Relaxed structures from a DFT study of these cases:
- the reaction Al* + 3 F* + 2 Hhfac(g) → Al vacancy + AlF(hfac)2(g) + 2 HF(g) at a top Al atom (originally bonded to 5 F) on α-AlF3(11-20)
- the vacancy left by removing a top Al atom (originally bonded to 5 F) and 3 F on α-AlF3(11-20)
- the etch reaction AlF3(s) + 2 Hhfac(g) → AlF(hfac)2(g) + 2 HF(g) of bulk AlF3 (R-3c)
- a top Al atom (originally bonded to 5 F) carrying 2 hfac (the surface has 2 F fewer) on α-AlF3(11-20)
- the reaction Al(hfac)* + F* + Hhfac(g) → Al(hfac)2* + HF(g) at a top Al atom (originally bonded to 5 F) on α-AlF3(11-20)
- the reaction Al* + 3 F* → Al vacancy + AlF3(g) at a top Al atom (originally bonded to 5 F) on α-AlF3(11-20)
- the reaction Al(hfac)2* + F* → Al vacancy + AlF(hfac)2(g) at a top Al atom (originally bonded to 5 F) on α-AlF3(11-20)
- a top Al atom (originally bonded to 5 F) carrying 1 hfac (the surface has 1 F fewer) on α-AlF3(11-20)

They can include metastable forms and reference structures, such as a clean host or a free molecule. Learned potentials proposed many of the starting structures, and made any amorphous part.

A slab (Al32C10F106H2O4), relaxed in r2SCAN+rVV10 with the first 20 atoms held:
154
Lattice="11.8504 0 0 4.3882 11.694 0 0 0 30" pbc="T T F"
F 0.965 1.328 6.005
F 8.915 1.521 6.021
F 5.028 4.251 6.005
F 12.96 4.435 6.013
F 9.062 7.156 6.022
F 5.164 7.356 6.008
F 13.143 10.1 6.006
F 9.213 10.267 6
F 6.961 2.878 6.901
F 11.018 5.801 6.902
F 15.077 8.724 6.902
F 7.287 11.648 6.902
Al 1.901 1.391 7.354
Al 7.961 1.445 7.357
Al 5.964 4.315 7.354
Al 12.016 4.366 7.356
Al 10.017 7.234 7.358
Al 4.225 7.288 7.354
Al 8.283 10.21 7.353
Al 14.081 10.161 7.354
F 12.884 2.877 7.975
F 5.092 5.801 7.973
F 9.154 8.725 7.972
F 13.212 11.648 7.972
F 6.493 0.761 8.124
F 3.369 2.066 8.119
F 10.551 3.682 8.128
F 7.427 4.998 8.126
F 2.757 6.614 8.122
F 11.485 7.917 8.127
F 6.828 9.54 8.165
F 15.536 10.832 8.166
F 5.383 3.417 8.746
F 12.594 5.263 8.75
F 1.316 0.499 8.758
F 8.543 2.33 8.765
F 9.435 6.35 8.766
F 4.809 8.18 8.76
F 13.496 9.274 8.76
F 8.871 11.099 8.757
F 3.064 4.34 9.196
F 11.183 10.186 9.232
F 10.856 1.41 9.252
F 7.12 7.268 9.252
Al 3.953 2.854 9.645
Al 14.025 5.825 9.648
Al 9.97 2.904 9.666
Al 8.007 5.775 9.666
Al 6.22 8.744 9.697
Al 12.074 8.701 9.664
Al 16.144 11.629 9.697
Al 10.292 11.672 9.661
F 4.933 1.417 10.115
F 8.988 4.339 10.124
F 13.045 7.262 10.118
F 5.258 10.187 10.149
F 7.317 0.596 10.563
F 2.566 2.231 10.577
F 11.379 3.521 10.569
F 6.595 5.157 10.564
F 3.56 6.449 10.582
F 10.661 8.082 10.565
F 7.617 9.367 10.633
F 14.75 11.006 10.637
F 4.562 3.709 11.108
F 13.414 4.97 11.109
F 0.564 0.779 11.169
F 9.351 2.063 11.157
F 8.625 6.617 11.156
F 5.564 7.901 11.17
F 12.694 9.54 11.158
F 9.673 10.833 11.155
F 6.973 2.885 11.548
F 11.001 5.792 11.551
F 15.049 8.718 11.668
F 7.319 11.657 11.661
Al 7.923 1.449 12.037
Al 5.964 4.296 12.034
Al 12.012 4.382 12.037
Al 10.053 7.23 12.038
Al 1.987 1.436 12.091
Al 4.142 7.244 12.095
Al 8.281 10.21 12.095
Al 14.085 10.164 12.1
F 12.899 2.901 12.5
F 5.08 5.778 12.5
F 9.183 8.72 12.502
F 13.182 11.654 12.504
F 7.391 4.896 12.947
F 6.494 0.889 12.952
F 3.378 2.026 13.032
F 10.591 3.781 12.96
F 2.751 6.655 13.038
F 11.481 7.789 12.954
F 6.905 9.616 13.078
F 15.457 10.76 13.087
F 5.408 3.452 13.497
F 12.57 5.231 13.495
F 1.363 0.635 13.583
F 8.495 2.24 13.578
F 9.48 6.438 13.578
F 4.769 8.04 13.59
F 13.487 9.383 13.634
F 8.875 10.99 13.631
F 11.181 10.186 13.739
F 10.802 1.392 13.817
F 7.177 7.287 13.803
F 3.064 4.341 13.922
Al 9.96 2.908 14.338
Al 8.01 5.769 14.33
Al 6.176 8.698 14.403
Al 12.017 8.683 14.367
Al 10.344 11.689 14.365
Al 16.199 11.677 14.407
Al 4.001 2.903 14.529
Al 13.974 5.776 14.532
F 8.985 4.341 14.792
F 5.26 10.185 14.769
F 4.947 1.382 14.895
F 13.027 7.297 14.898
O 2.588 2.353 15.518
O 3.53 6.324 15.531
F 6.965 0.055 15.672
F 10.83 3.002 15.742
F 7.112 5.665 15.715
F 11.006 8.626 15.673
O 4.71 3.842 15.929
O 13.256 4.831 15.923
F 11.409 0.244 15.983
F 6.614 8.448 15.971
F 3.591 8.834 16.391
F 6.956 11.539 16.379
C 2.143 2.15 16.689
C 3.979 6.524 16.701
F 7.031 2.939 16.803
F 10.929 5.721 16.806
C 12.768 4.236 16.907
C 5.203 4.436 16.91
C 2.581 0.813 17.307
C 3.555 7.865 17.317
C 1.317 2.99 17.405
C 4.803 5.681 17.413
F 3.848 0.939 17.737
C 6.314 3.668 17.656
C 11.664 5.007 17.659
F 14.133 7.759 17.738
F 1.825 0.434 18.331
H 12.718 2.628 18.316
F 7.129 4.477 18.329
H 5.255 6.04 18.324
F 4.309 8.232 18.348
F 10.863 4.204 18.356
F 5.735 2.834 18.539
F 12.251 5.858 18.52

A slab (Al32C10F106H2O4), relaxed in r2SCAN+rVV10 with the first 20 atoms held:
154
Lattice="11.8504 0 0 4.3882 11.694 0 0 0 30" pbc="T T F"
F 0.965 1.328 6.005
F 8.915 1.521 6.021
F 5.028 4.251 6.005
F 12.96 4.435 6.013
F 9.062 7.156 6.022
F 5.164 7.356 6.008
F 13.143 10.1 6.006
F 9.213 10.267 6
F 6.961 2.878 6.901
F 11.018 5.801 6.902
F 15.077 8.724 6.902
F 7.287 11.648 6.902
Al 1.901 1.391 7.354
Al 7.961 1.445 7.357
Al 5.964 4.315 7.354
Al 12.016 4.366 7.356
Al 10.017 7.234 7.358
Al 4.225 7.288 7.354
Al 8.283 10.21 7.353
Al 14.081 10.161 7.354
F 12.884 2.877 7.975
F 5.092 5.801 7.974
F 9.155 8.725 7.972
F 13.212 11.649 7.972
F 6.493 0.76 8.124
F 3.369 2.066 8.119
F 10.551 3.682 8.127
F 7.427 4.998 8.128
F 2.757 6.614 8.121
F 11.485 7.917 8.128
F 6.829 9.54 8.166
F 15.536 10.832 8.166
F 5.383 3.417 8.746
F 1.316 0.499 8.758
F 8.543 2.33 8.765
F 12.593 5.263 8.75
F 9.435 6.35 8.766
F 4.81 8.18 8.759
F 13.496 9.274 8.761
F 8.87 11.099 8.758
F 3.063 4.339 9.195
F 11.183 10.186 9.233
F 10.857 1.411 9.251
F 7.121 7.269 9.253
Al 3.953 2.854 9.645
Al 14.024 5.825 9.646
Al 9.97 2.905 9.665
Al 8.007 5.775 9.667
Al 6.221 8.744 9.697
Al 12.074 8.701 9.664
Al 16.144 11.629 9.696
Al 10.292 11.672 9.661
F 4.933 1.417 10.115
F 8.989 4.34 10.124
F 13.045 7.262 10.118
F 5.257 10.187 10.149
F 7.318 0.597 10.562
F 2.567 2.23 10.578
F 11.38 3.522 10.567
F 6.596 5.159 10.567
F 3.561 6.449 10.578
F 10.662 8.082 10.568
F 7.616 9.367 10.636
F 14.749 11.007 10.636
F 4.562 3.709 11.107
F 13.415 4.97 11.109
F 0.564 0.778 11.168
F 9.352 2.063 11.156
F 8.627 6.616 11.158
F 5.563 7.901 11.169
F 12.694 9.54 11.159
F 9.672 10.833 11.156
F 6.975 2.887 11.547
F 11.002 5.793 11.554
F 15.048 8.718 11.664
F 7.318 11.656 11.664
Al 7.923 1.45 12.035
Al 5.963 4.297 12.035
Al 12.013 4.382 12.036
Al 10.054 7.23 12.041
Al 1.986 1.435 12.091
Al 4.14 7.244 12.091
Al 8.281 10.21 12.098
Al 14.086 10.165 12.098
F 12.899 2.9 12.499
F 5.077 5.778 12.5
F 9.183 8.72 12.504
F 13.18 11.654 12.503
F 6.492 0.891 12.948
F 3.377 2.025 13.034
F 10.59 3.779 12.956
F 7.387 4.896 12.955
F 2.748 6.654 13.032
F 11.479 7.79 12.962
F 6.908 9.614 13.084
F 15.458 10.761 13.085
F 5.407 3.449 13.495
F 12.57 5.228 13.497
F 1.361 0.638 13.584
F 8.494 2.239 13.577
F 9.479 6.44 13.581
F 4.764 8.042 13.585
F 13.491 9.385 13.633
F 8.877 10.99 13.632
F 11.182 10.186 13.744
F 10.798 1.389 13.818
F 7.172 7.284 13.809
F 3.063 4.339 13.92
Al 9.96 2.907 14.336
Al 8.013 5.77 14.335
Al 6.169 8.695 14.404
Al 12.024 8.686 14.371
Al 10.348 11.693 14.363
Al 16.198 11.677 14.408
Al 4.002 2.903 14.53
Al 13.976 5.776 14.528
F 8.986 4.337 14.79
F 5.257 10.185 14.767
F 4.947 1.381 14.896
F 13.031 7.296 14.897
O 2.593 2.354 15.524
O 3.536 6.327 15.52
F 6.978 0.072 15.663
F 10.84 3.007 15.733
F 7.137 5.675 15.735
F 11.035 8.642 15.693
O 4.714 3.846 15.925
O 13.266 4.832 15.925
F 11.415 0.248 15.986
F 6.581 8.437 15.977
F 3.566 8.835 16.365
F 6.934 11.534 16.381
C 2.139 2.148 16.691
C 3.986 6.531 16.689
F 7.039 2.951 16.806
F 10.935 5.729 16.788
C 12.768 4.238 16.903
C 5.204 4.44 16.908
C 2.567 0.809 17.308
C 3.564 7.875 17.302
C 1.311 2.99 17.403
C 4.808 5.688 17.405
C 11.659 5.011 17.647
F 3.837 0.924 17.736
C 6.307 3.667 17.66
F 14.154 7.761 17.755
F 1.811 0.436 18.334
H 12.704 2.628 18.31
F 10.85 4.21 18.335
H 5.262 6.05 18.314
F 4.339 8.26 18.31
F 7.11 4.469 18.355
F 5.719 2.819 18.522
F 12.242 5.859 18.514
